Relaxed structures: amorphous In74Sn15Si11 oxide

A learned potential made each cell by melting and quenching, and DFT then relaxed it at 0 K.

A cell of the glass, with its volume free (In28O62Si4Sn6), relaxed in r2SCAN+rVV10:
100
Lattice="10.9351 0 0 0 10.9351 0 0 0 10.9351" pbc="T T T"
O 6.053 2.126 0.008
O 1.327 0.118 0.166
In 1.767 8.836 0.178
O 2.163 3.828 0.404
O 5.03 10.58 0.358
O 4.355 5.582 0.632
Sn 9.177 8.259 0.553
O 8.584 1.52 0.676
Si 0.682 3.191 0.726
In 8.69 5.068 0.757
O 3.782 1.784 1.028
O 10.781 4.541 1.149
O 5.298 8.037 1.093
In 3.897 3.783 1.623
O 6.831 5.879 1.621
Si 5.329 6.5 1.595
O 9.595 10.035 1.702
O 3.039 9.602 1.791
In 2.291 0.752 2.022
O 0.58 2.135 2.008
In 7.146 2.085 2.021
O 1.18 7.753 2.021
O 9.263 7.048 2.129
O 8.317 3.861 2.418
In 5.161 9.777 2.38
In 0.993 5.76 2.543
O 5.628 3.421 2.742
O 5.984 0.687 3.075
O 2.757 4.655 3.079
O 4.904 6.445 3.189
O 1.12 10.457 3.247
Sn 10.243 0.138 3.358
O 8.719 1.393 3.495
Sn 2.209 8.705 3.52
In 6.819 5.003 3.749
O 6.778 9.109 3.713
O 3.198 1.358 3.834
In 8.56 7.936 3.817
In 9.79 3.277 3.876
O 0.036 4.882 4.134
O 4.065 9.32 4.179
O 2.005 6.888 4.388
In 4.879 2.402 4.483
In 7.402 0.072 4.589
O 9.39 9.77 4.593
Sn 3.63 5.642 4.663
O 10.863 1.571 4.997
O 7.232 6.765 4.991
O 8.33 4.208 5.059
O 5.173 4.425 5.184
In 3.008 0.081 5.442
O 9.881 7.206 5.368
O 1.716 9.404 5.517
O 6.551 1.757 5.569
In 5.727 8.516 5.621
O 2.372 4.697 5.944
In 0.604 5.822 5.932
O 4.275 6.991 6.172
In 10.727 8.987 6.252
O 3.935 1.796 6.443
O 7.018 10.141 6.411
Si 10.781 1.383 6.644
In 7.633 3.217 6.677
Sn 8.376 6.582 6.774
O 4.251 9.914 6.785
O 10.366 10.832 7.058
O 9.762 2.56 7.197
O 1.133 7.466 7.286
In 5.515 0.658 7.389
O 1.342 1.618 7.408
In 2.872 3.356 7.415
O 7.25 5.088 7.528
O 10.054 5.553 7.543
O 6.756 7.712 7.479
In 3.034 8.33 7.541
In 5.413 6.023 7.79
O 9.374 8.213 7.768
O 6.718 2.214 8.197
In 8.007 9.672 8.343
O 1.437 4.39 8.604
O 4.201 4.525 8.561
In 10.396 3.824 8.798
In 10.839 7.153 9.009
O 6.196 10.507 8.989
O 4.338 7.411 9.061
O 2.384 9.536 9.13
O 8.957 0.448 9.215
In 1.994 0.604 9.168
O 3.953 1.315 9.349
Sn 7.764 1.948 9.831
O 8.602 3.792 9.91
In 2.877 5.412 9.902
In 5.524 8.863 10.074
O 0.157 2.398 10.313
O 1.573 6.913 10.267
O 10.639 9.01 10.333
O 9.367 6.534 10.391
O 7.642 8.841 10.411
Si 4.734 1.155 10.784
In 10.162 0.298 10.917

A cell of the glass, with its volume free (In28O62Si4Sn6), relaxed in r2SCAN+rVV10:
100
Lattice="10.9573 0 0 0 10.9573 0 0 0 10.9573" pbc="T T T"
Si 8.478 2.774 0.005
O 3.843 5.061 0.007
O 2.575 0.673 0.293
In 9.362 10.887 0.256
O 7.415 3.912 0.447
O 8.791 7.851 0.603
In 7.889 5.893 0.702
In 5.089 3.689 0.971
O 9.027 1.912 1.298
O 10.031 5.439 1.299
In 6.721 8.786 1.307
O 7.478 10.803 1.305
Sn 1.687 2.218 1.358
In 10.728 7.553 1.47
O 10.622 9.712 1.495
Sn 1.998 10.146 1.607
In 3.908 6.621 1.789
O 5.737 1.888 1.886
O 5.646 5.393 2.031
O 1.871 8.223 2.126
O 3.32 2.966 2.306
O 0.945 0.711 2.417
O 0.663 3.501 2.475
O 5.115 8.242 2.606
Sn 7.537 1.376 2.709
O 3.694 10.704 2.763
O 8.162 6.005 2.986
In 9.799 4.29 3.12
O 2.479 5.865 3.147
O 7.929 8.741 3.17
O 7.982 3.283 3.458
O 10.276 7.619 3.553
In 10.319 10.151 3.586
Sn 4.27 1.588 3.679
Si 8.616 7.401 3.739
In 6.492 4.73 3.793
O 8.888 0.602 3.924
Sn 2.008 4.035 3.936
O 6.125 0.375 3.954
In 1.72 7.642 4.156
Sn 4.769 9.52 4.155
O 5.045 3.284 4.397
O 1.213 9.789 4.41
O 2.392 2.111 4.581
O 0.166 4.64 4.725
O 3.526 8.225 5.067
O 3.944 0.217 5.342
O 5.639 5.82 5.293
O 8.357 7.11 5.294
In 7.67 10.459 5.307
O 6.128 9.11 5.587
In 1.703 0.413 5.656
O 2.663 4.651 5.747
O 9.617 9.664 5.665
O 1.113 7.267 6.109
In 4.641 4.316 6.318
In 10.011 7.786 6.449
In 6.556 7.178 6.524
In 0.882 5.237 6.658
O 0.158 1.023 6.939
O 8.086 0.598 7.018
O 5.407 2.555 7.073
O 9.806 5.785 7.136
In 3.032 8.234 7.073
In 4.222 0.859 7.343
O 2.592 10.247 7.499
O 7.103 5.452 7.745
O 7.843 8.25 7.793
In 9.718 10.545 7.798
O 8.804 3.445 7.861
In 7.113 2.068 8.039
Si 8.634 5.087 8.047
O 5.008 7.892 7.979
O 4.096 4.991 8.203
O 2.612 1.821 8.327
O 10.607 8.688 8.265
In 10.745 2.492 8.393
O 0.896 4.263 8.472
O 5.733 0.292 8.591
O 2.3 7.258 8.687
In 6.389 9.309 8.917
In 1.792 0.115 9.304
In 3.168 3.571 9.381
In 9.101 7.897 9.473
O 10.711 0.64 9.587
O 9.072 5.721 9.563
In 4.774 6.421 9.56
O 8.449 9.947 9.616
O 7.654 1.7 10.048
O 4.817 2.501 10.248
O 9.835 3.221 10.242
Si 2.084 7.777 10.185
In 0.128 4.886 10.477
O 1.655 9.329 10.504
O 1.546 3.328 10.721
O 0.828 6.862 10.745
O 6.453 7.097 10.682
O 5.502 9.687 10.787
In 5.723 0.754 10.854
O 3.518 7.612 10.936

A cell of the glass, with its volume free (In28O62Si5Sn5), relaxed in r2SCAN+rVV10:
100
Lattice="10.898 0 0 0 10.898 0 0 0 10.898" pbc="T T T"
O 8.948 8.098 0.205
In 2.087 5.573 0.332
O 9.036 0.069 0.395
O 3.669 1.883 0.448
In 0.221 10.24 0.368
Si 9.286 1.668 0.487
In 5.054 7.537 0.531
O 10.886 2.047 0.579
O 8.263 5.132 0.704
In 7.448 9.741 0.761
Sn 4.129 10.891 0.868
In 6.357 4.417 0.969
O 0.11 5.207 0.959
O 2.078 9.899 1.276
O 6.107 0.33 1.543
O 3.502 4.823 1.746
In 9.414 6.588 1.665
O 8.655 2.419 1.789
O 4.29 9.078 1.855
In 3.833 2.857 2.342
Si 2.722 8.785 2.316
In 10.541 3.622 2.377
O 6.137 7.27 2.369
O 10.674 10.479 2.441
O 2.212 7.284 2.479
O 5.876 3.278 2.562
O 3.387 0.852 2.777
O 7.886 9.145 2.796
In 7.138 1.667 3.056
O 9.187 5.119 3.27
O 10.175 7.723 3.277
Si 6.652 8.265 3.55
In 1.295 0.416 3.613
In 3.116 5.682 3.644
O 1.171 4.748 3.697
O 2.653 9.494 3.841
O 0.097 2.186 3.906
Sn 9.614 9.586 3.903
O 8.591 0.607 4.327
O 3.526 3.604 4.379
O 5.82 9.441 4.354
In 10.614 6.065 4.519
In 4.227 10.835 4.553
O 5.81 1.297 4.73
O 7.773 3.149 4.843
O 7.264 7.382 4.763
In 7.709 5.262 4.889
O 3.514 7.17 5.028
O 0.382 9.94 5.075
O 5.676 5.203 5.205
O 2.435 1.193 5.278
In 1.569 3.23 5.281
In 5.328 3.215 5.515
Sn 9.419 2.188 5.595
In 1.887 8.417 5.554
O 8.904 9.43 5.83
In 7.074 10.74 5.818
O 10.475 3.891 5.883
O 0.821 6.791 6.052
O 9.161 6.132 6.178
In 4.959 6.92 6.433
O 4.413 10.696 6.72
O 10.845 1.338 6.866
In 8.139 7.813 6.947
O 8.11 1.305 7.035
O 1.963 4.248 7.068
In 2.491 0.368 7.196
O 6.759 9.428 7.347
In 10.407 10.228 7.304
In 10.858 5.418 7.442
O 1.558 9.396 7.425
O 5.444 2.958 7.575
O 6.616 6.666 7.601
O 4.19 5.431 7.746
O 4.126 8.233 7.955
O 7.898 4.096 8.252
Si 2.718 5.032 8.268
O 2.472 1.83 8.53
O 9.333 8.841 8.469
Sn 7.16 2.212 8.583
Sn 5.245 9.812 8.561
In 6.031 5.045 8.694
O 1.721 6.282 8.653
In 0.477 2.078 9.049
O 10.894 4.001 9.001
O 9.71 6.42 9.103
O 5.865 0.77 9.187
In 2.38 8.303 9.152
O 0.223 0.082 9.313
In 4.212 2.428 9.42
O 2.946 4.248 9.702
Si 9.835 7.913 9.71
In 9.161 4.519 9.903
O 3.639 10.171 9.873
O 8.751 2.277 9.969
O 6.062 3.274 10.098
O 0.435 8.356 10.212
O 6.093 8.992 10.33
O 5.712 5.846 10.587
O 3.093 7.314 10.829

A cell of the glass, with its volume free (In28O62Si4Sn6), relaxed in r2SCAN+rVV10:
100
Lattice="10.813 0 0 0 10.813 0 0 0 10.813" pbc="T T T"
Si 8.228 2.555 0.116
O 2.331 3.198 0.187
O 2.913 6.264 0.239
O 3.919 9.89 0.216
In 5.761 0.051 0.397
In 0.4 2.048 0.461
O 0.301 5.489 0.498
O 7.945 6.63 0.564
In 10.617 9.503 0.717
In 5.9 5.238 0.892
O 7.046 1.803 0.991
O 4.245 1.601 1.132
O 9.432 3.131 1.058
In 9.351 5.242 1.56
In 2.681 10.722 1.592
Sn 1.581 6.517 1.753
In 7.155 8.125 1.838
O 10.203 0.51 1.89
O 5.3 7.128 1.873
O 1.521 8.865 1.963
O 9.091 8.941 2.128
O 1.652 1.644 2.223
O 6.411 10.095 2.244
O 4.764 4.201 2.34
O 7.371 4.714 2.373
In 8.29 0.012 2.684
O 10.596 6.733 2.662
In 6.302 2.767 2.797
In 3.038 3.122 2.831
O 1.578 4.647 2.788
O 2.803 6.975 3.39
O 8.093 1.833 3.505
O 3.127 10.535 3.717
In 0.345 1.027 3.78
O 9.523 4.509 3.775
In 4.785 7.129 3.888
O 4.626 2.159 3.97
O 7.767 7.285 3.966
In 9.804 8.067 3.982
In 2.11 8.789 4.119
Sn 7.681 5.201 4.405
Sn 0.545 4.548 4.513
O 0.304 9.767 4.509
O 1.45 2.629 4.638
O 8.283 10.259 4.815
O 5.727 5.654 4.873
O 6.915 3.372 4.954
O 5.305 8.817 5.134
In 4.467 0.341 5.155
O 2.876 4.553 5.45
O 0.523 6.405 5.352
Sn 7.993 1.578 5.493
In 4.935 3.815 5.53
O 10.042 1.289 5.61
In 7.316 8.681 5.778
O 2.708 8.282 6.012
O 6.291 0.76 6.159
O 9.409 8.216 6.161
O 8.294 5.458 6.281
O 3.893 2.15 6.456
In 2.38 6.301 6.497
In 10.38 10.078 6.486
Sn 2.099 2.984 6.646
O 0.267 4.019 6.604
In 9.985 6.378 7.043
In 4.5 8.496 7.23
O 8.273 2.617 7.26
O 4.296 6.438 7.294
O 4.08 10.526 7.388
O 1.305 1.311 7.483
O 5.726 3.711 7.615
O 9.04 0.156 7.811
In 10.213 2.227 7.751
O 6.656 8.343 7.757
In 5.396 1.494 7.923
O 0.837 9.407 8.023
In 7.662 4.442 8.051
O 2.608 4.315 8.183
O 1.012 6.653 8.196
In 4.52 5.01 8.735
O 8.692 6.236 8.727
In 2.443 0.003 8.782
Si 1.313 8.126 8.932
O 2.948 8.395 9.014
Si 8.312 0.028 9.245
O 6.699 0.4 9.261
O 3.842 1.599 9.373
O 0.042 3.15 9.461
Sn 7.471 7.615 9.539
In 1.344 4.771 9.761
O 5.703 6.339 9.851
O 8.715 9.423 9.959
O 8.963 1.281 10.127
O 7.605 3.748 10.051
O 0.562 8.048 10.331
O 4.838 3.787 10.413
O 1.262 0.192 10.596
Si 3.8 2.573 10.697
O 6.248 8.756 10.666
In 4.252 7.857 10.779

A cell of the glass, with its volume free (In28O62Si4Sn6), relaxed in r2SCAN+rVV10:
100
Lattice="10.8948 0 0 0 10.8948 0 0 0 10.8948" pbc="T T T"
O 5.618 10.699 0.209
O 1.346 2.388 0.434
O 1.652 4.931 0.391
O 3.489 8.923 0.377
O 4.533 2.571 0.459
O 9.339 3.723 0.516
Si 4.095 10.397 0.648
O 8.115 0.688 0.736
In 6.363 1.786 0.966
O 7.051 6.352 0.976
In 4.789 4.62 1.051
O 1.275 7.4 1.226
In 10.067 8.289 1.443
O 0.252 10.183 1.632
In 2.984 2.095 1.818
In 10.49 2.625 1.924
In 8.323 4.965 1.939
O 7.951 8.903 1.879
O 6.573 3.658 2.038
O 3.789 0.233 2.088
O 9.816 6.34 2.117
O 4.623 6.324 2.254
In 3.187 7.923 2.297
O 3.323 3.967 2.417
In 6.41 7.505 2.739
O 5.086 9.023 2.67
In 8.149 10.76 2.789
O 1.296 1.413 2.879
O 6.342 1.081 3.16
O 9.392 1.455 3.288
O 0.422 3.897 3.398
In 0.428 6.062 3.453
Sn 0.864 10.245 3.558
O 10.519 8.661 3.671
O 8.495 4.084 3.85
O 2.629 9.403 3.823
O 2.312 6.701 3.884
In 3.747 5.144 4.024
In 4.641 10.603 3.965
Sn 6.913 2.878 4.059
O 7.611 6.87 4.248
Sn 1.234 2.441 4.656
O 5.183 3.604 4.693
O 8.314 10.148 4.764
O 3.365 1.288 4.982
O 4.789 6.677 4.954
O 0.617 0.487 5.186
O 2.475 3.857 5.331
O 10.339 6.369 5.258
In 8.976 8.214 5.256
In 9.299 0.939 5.493
O 7.594 2.134 5.795
In 9.383 4.555 5.787
In 3.329 7.818 5.834
O 4.683 9.698 5.84
O 10.606 2.814 5.982
In 6.446 6.403 6.061
Sn 3.979 2.895 6.231
O 7.47 4.746 6.487
O 7.317 8.114 6.74
In 3.025 10.833 6.694
O 2.359 6.156 6.879
O 2.063 9.012 6.946
In 0.479 6.825 7.142
O 10.077 8.416 7.146
O 5.168 1.762 7.336
O 4.869 4.411 7.31
O 9.903 0.406 7.381
O 2.334 1.751 7.534
In 6.787 3.224 7.677
O 10.047 5.347 7.656
In 5.958 9.244 7.757
In 0.217 2.036 7.943
O 4.461 7.612 7.865
O 8.887 3.016 8.448
In 3.702 5.649 8.485
O 4.282 10.379 8.512
Sn 9.959 9.712 8.634
O 7.775 10.326 8.804
In 2.943 8.745 9.019
O 0.49 3.685 9.235
In 4.328 1.674 9.286
O 1.015 9.566 9.346
O 3.097 3.627 9.49
Sn 9.552 4.715 9.473
O 7.674 5.429 9.495
In 8.385 1.342 9.582
O 6.475 2.253 9.632
O 2.253 6.82 9.637
O 10.421 0.914 9.749
O 6.488 7.934 9.797
O 5.147 5.646 10.163
O 10.572 6.33 10.225
Si 1.701 3.638 10.3
Si 6.625 6.391 10.263
O 9.437 8.973 10.44
O 3.083 0.478 10.62
In 1.037 0.095 10.835
Si 1.18 6.428 10.809
In 7.411 9.507 10.784
